Relaxed structures from a DFT study of one NH3 molecule in amorphous SiO2 of low density

They can include metastable forms, forms that only their symmetry keeps from distorting, and reference structures, such as a clean host or a free molecule. Many lattices were held, and may come from another functional. Learned potentials proposed many of the starting structures, and made any amorphous part.

A cell of the film with one added NH3 (3 H, 1 N, 72 O and 36 Si atoms), relaxed in r2SCAN+rVV10:
112
Lattice="12.318 -0.1508 -0.2036 -0.1481 12.188 0.2682 -0.2065 0.2695 12.4608" pbc="T T T"
O 3.629 2.749 0.339
O 5.88 11.689 0.304
Si 11.779 1.929 0.439
O 5.227 9.129 0.452
O 9.27 11.223 0.464
Si 12.039 7.134 0.608
O 6.138 2.004 0.81
O 1.064 2.346 0.76
O 10.883 3.184 0.848
Si 5.077 3.228 0.887
O 3.436 11.016 0.867
Si 10.444 4.707 1.02
O 11.807 5.592 1.045
Si 10.797 11.357 1.01
Si 4.263 7.967 1.051
O 11.29 0.654 1.327
O 5.153 6.927 1.872
O 3.203 8.701 2.048
O -0.009 8.116 2.142
O 11.025 10.25 2.153
Si 2.845 10.291 2.189
O 1.247 10.455 2.182
O 4.988 3.701 2.411
O 9.6 4.812 2.381
O 7.558 6.48 2.821
Si 0.033 9.579 2.789
Si 6.028 6.866 3.221
Si 8.437 5.229 3.39
O 3.426 10.926 3.543
O 7.394 3.994 3.627
Si 5.768 4.072 3.774
O 5.976 8.269 4.023
O 5.44 5.634 4.129
O 0.219 9.33 4.36
O 3.59 0.926 4.697
O 9.155 5.703 4.763
O 5.246 3.065 4.898
Si 3.121 11.521 5.03
O 1.532 11.335 5.407
O 10.037 8.128 5.606
Si 6.431 8.581 5.561
Si 4.292 2.015 5.655
Si 0.925 9.856 5.717
O 7.168 10.018 5.705
Si 9.034 6.859 5.868
O 7.505 7.412 5.94
O 3.978 10.695 6.111
O 2.175 8.937 6.195
O 3.171 2.901 6.448
O 5.126 8.517 6.498
O 9.62 10.609 6.49
O 7.694 0.167 6.645
O 12.058 9.652 6.618
O 5.203 1.15 6.657
Si 10.497 9.253 6.709
Si 8.05 10.807 6.817
Si 3.674 9.22 6.913
H 3.32 6.67 6.968
O 9.463 6.23 7.314
Si 6.44 0.679 7.547
N 3.348 7.382 7.699
Si 2.919 3.025 8.037
H 2.472 7.318 8.219
O 10.172 8.584 8.165
H 4.108 7.136 8.335
O 7.84 10.166 8.297
O 1.939 1.843 8.505
O 6.831 1.939 8.507
O 2.259 4.443 8.534
O 3.629 9.792 8.456
Si 9.388 7.219 8.598
O 4.363 2.88 8.73
O 5.825 11.645 8.797
O 7.792 7.386 8.872
Si 5.761 2.658 9.486
Si 6.763 10.496 9.46
O 0.002 0.521 9.644
O 2.117 11.582 9.619
Si 1.597 0.804 9.681
Si 3.053 10.305 9.849
O 6.112 9.079 9.907
O 6.327 4.082 10.016
O 10.016 6.692 9.993
Si 2.372 4.993 10.07
O 9.767 0.123 10.173
O 1.849 6.519 10.219
Si 6.957 7.738 10.209
O 3.926 5.018 10.416
O 2.2 9.103 10.544
Si 11.286 0.4 10.65
O 5.892 6.618 10.61
O 5.4 1.727 10.763
O 7.441 11.014 10.824
Si 5.439 5.119 10.904
O 4.196 10.811 10.882
O 2.052 1.423 11.125
O 1.624 4.014 11.114
O 11.3 1.876 11.331
Si 2.026 7.709 11.325
O 8.055 7.805 11.407
Si 9.453 6.988 11.499
Si 8.442 12.047 11.53
O 7.809 1.23 11.649
Si 6.246 1.259 12.064
Si 2.003 2.749 12.077
O 11.506 11.505 12.103
O 0.721 7.726 12.241
O 9.317 5.559 12.264
O 3.303 7.451 12.303
O 10.484 7.918 12.326
O 5.472 4.721 12.463
Si 4.537 10.876 12.452

A cell of the film with one added NH3 (3 H, 1 N, 72 O and 36 Si atoms), relaxed in r2SCAN+rVV10:
112
Lattice="12.318 -0.1508 -0.2036 -0.1481 12.188 0.2682 -0.2065 0.2695 12.4608" pbc="T T T"
O 3.573 2.758 0.249
O 5.827 11.72 0.321
Si 11.727 1.937 0.396
O 5.183 9.171 0.425
Si 11.982 7.151 0.549
O 9.23 11.187 0.496
O 1.012 2.364 0.699
O 6.085 2.043 0.795
O 10.825 3.198 0.788
Si 5.003 3.252 0.823
O 3.368 11.047 0.799
Si 10.383 4.722 0.967
O 11.745 5.609 0.989
Si 4.208 8.01 1.006
Si 10.755 11.358 1.045
O 11.239 0.677 1.313
O 5.085 6.971 1.843
O 3.157 8.746 2.016
O -0.087 8.134 2.088
Si 2.787 10.331 2.126
O 1.19 10.477 2.142
O 10.996 10.284 2.224
O 4.866 3.731 2.345
O 9.531 4.85 2.327
O 7.48 6.527 2.806
Si 0.009 9.573 2.772
Si 5.942 6.891 3.2
Si 8.348 5.243 3.324
O 7.298 4.005 3.506
O 3.361 10.997 3.479
Si 5.677 4.079 3.691
O 5.362 5.637 4.08
O 5.848 8.262 4.063
O 0.306 9.247 4.319
O 3.459 1.025 4.631
O 9.025 5.671 4.733
O 5.178 3.08 4.829
Si 3.029 11.628 4.934
O 1.485 11.313 5.383
O 9.91 8.098 5.542
Si 4.215 2.068 5.619
Si 6.281 8.528 5.615
Si 0.909 9.817 5.704
Si 8.913 6.829 5.835
O 6.999 9.963 5.832
O 7.371 7.365 5.949
O 3.968 10.872 6.029
H 5.081 5.445 6.342
O 2.195 8.975 6.285
O 3.108 2.92 6.439
O 9.52 10.572 6.414
O 4.913 8.482 6.519
O 11.977 9.612 6.525
O 7.62 0.164 6.598
O 5.13 1.149 6.57
Si 10.41 9.222 6.632
Si 3.664 9.489 6.832
Si 7.975 10.801 6.832
N 5.249 5.195 7.317
O 9.362 6.206 7.275
Si 6.356 0.692 7.484
H 6.253 5.307 7.462
H 4.818 5.944 7.859
Si 2.813 3.044 8.02
O 10.112 8.562 8.093
O 1.732 1.903 8.421
O 6.713 1.961 8.436
O 3.578 9.721 8.427
O 7.859 10.244 8.356
O 2.189 4.475 8.498
Si 9.318 7.213 8.549
O 5.759 11.639 8.733
O 4.165 2.708 8.83
O 7.725 7.413 8.816
Si 5.643 2.645 9.449
Si 6.716 10.542 9.466
O 2.16 11.662 9.483
Si 1.531 0.828 9.599
O -0.035 0.403 9.651
Si 3.011 10.341 9.808
O 9.945 6.687 9.941
O 6.069 9.114 9.874
O 6.213 4.075 9.96
Si 2.298 5.054 10.015
O 1.794 6.583 10.165
Si 6.894 7.758 10.161
O 3.843 5.055 10.393
O 2.119 9.195 10.531
O 9.578 12.247 10.471
O 5.85 6.624 10.563
Si 11.253 0.337 10.66
O 5.42 1.701 10.747
Si 5.36 5.136 10.848
O 4.166 10.838 10.837
O 7.336 11.075 10.85
O 1.985 1.464 11.036
O 1.545 4.072 11.068
O 11.259 1.835 11.296
Si 1.969 7.765 11.265
Si 9.391 6.999 11.447
O 8.001 7.828 11.352
Si 8.4 12.038 11.57
O 7.809 1.236 11.72
Si 1.935 2.787 11.996
Si 6.23 1.281 12.073
O 11.468 11.475 12.144
O 9.252 5.572 12.215
O 3.251 7.518 12.246
O 0.674 7.762 12.202
O 10.428 7.93 12.261
O 5.413 4.745 12.413
Si 4.495 10.915 12.413

A cell of the film with one added NH3 (3 H, 1 N, 72 O and 36 Si atoms), relaxed in r2SCAN+rVV10:
112
Lattice="12.318 -0.1508 -0.2036 -0.1481 12.188 0.2682 -0.2065 0.2695 12.4608" pbc="T T T"
O 3.66 2.72 0.332
O 5.907 11.694 0.333
O 5.257 9.137 0.445
Si 11.81 1.915 0.458
O 9.31 11.188 0.516
Si 12.074 7.124 0.613
O 6.172 2.007 0.834
O 1.098 2.322 0.761
O 3.458 11.02 0.843
Si 5.097 3.221 0.883
O 10.917 3.176 0.869
Si 10.478 4.702 1.036
O 11.845 5.581 1.049
Si 4.301 7.977 1.058
Si 10.837 11.338 1.066
O 11.321 0.648 1.36
O 5.203 6.959 1.891
O 3.257 8.723 2.071
O 0.022 8.103 2.151
O 11.079 10.248 2.229
Si 2.877 10.307 2.172
O 1.28 10.453 2.177
O 4.982 3.694 2.408
O 9.639 4.836 2.401
Si 0.095 9.556 2.81
O 7.594 6.514 2.867
Si 6.052 6.876 3.253
Si 8.456 5.232 3.397
O 3.443 10.98 3.526
O 7.407 3.992 3.575
Si 5.786 4.073 3.755
O 5.46 5.626 4.119
O 5.953 8.246 4.112
O 0.377 9.263 4.366
O 3.567 1.013 4.667
O 9.133 5.66 4.804
O 5.28 3.082 4.902
Si 3.119 11.617 4.98
H 3.042 6.662 5.257
O 1.571 11.322 5.428
O 10.008 8.088 5.613
Si 4.318 2.048 5.661
Si 6.392 8.516 5.663
Si 0.997 9.825 5.748
H 3.021 5.114 5.775
O 7.131 9.95 5.839
Si 9.012 6.816 5.909
O 7.471 7.35 6.017
N 2.983 6.081 6.091
O 4.054 10.872 6.082
O 2.291 8.98 6.301
O 3.199 2.911 6.47
H 2.051 6.223 6.477
O 9.635 10.567 6.479
O 7.719 0.144 6.639
O 5.23 1.144 6.629
O 5.038 8.513 6.572
O 12.082 9.599 6.587
Si 10.514 9.21 6.7
Si 3.761 9.473 6.872
Si 8.079 10.781 6.865
O 9.479 6.199 7.345
Si 6.46 0.667 7.533
Si 2.924 3.011 8.062
O 10.216 8.554 8.165
O 7.937 10.207 8.38
O 1.935 1.809 8.476
O 6.841 1.922 8.499
O 3.65 9.702 8.465
O 2.244 4.402 8.565
Si 9.421 7.202 8.62
O 4.358 2.817 8.767
O 5.849 11.614 8.771
O 7.829 7.396 8.887
Si 5.778 2.642 9.492
Si 6.803 10.508 9.496
O 2.18 11.573 9.579
O 0.04 0.455 9.682
Si 1.628 0.781 9.671
O 6.156 9.087 9.924
Si 3.09 10.284 9.86
O 6.341 4.073 10.004
O 10.048 6.679 10.015
Si 2.393 5.002 10.072
O 1.88 6.524 10.233
Si 6.984 7.733 10.22
O 3.946 4.998 10.42
O 9.658 12.262 10.492
O 5.933 6.61 10.638
O 2.238 9.121 10.592
Si 11.327 0.357 10.692
O 5.469 1.708 10.779
Si 5.457 5.114 10.896
O 4.246 10.818 10.867
O 7.434 11.048 10.873
O 2.086 1.423 11.104
O 1.648 4.027 11.136
Si 2.062 7.703 11.332
O 11.328 1.842 11.354
O 8.087 7.803 11.419
Si 9.479 6.98 11.517
Si 8.48 12.031 11.587
O 7.871 1.224 11.722
Si 6.296 1.26 12.095
Si 2.029 2.745 12.068
O 11.548 11.477 12.16
O 9.345 5.549 12.283
O 3.33 7.45 12.329
O 0.756 7.732 12.252
O 10.513 7.909 12.343
Si 4.574 10.884 12.443
O 5.495 4.708 12.458
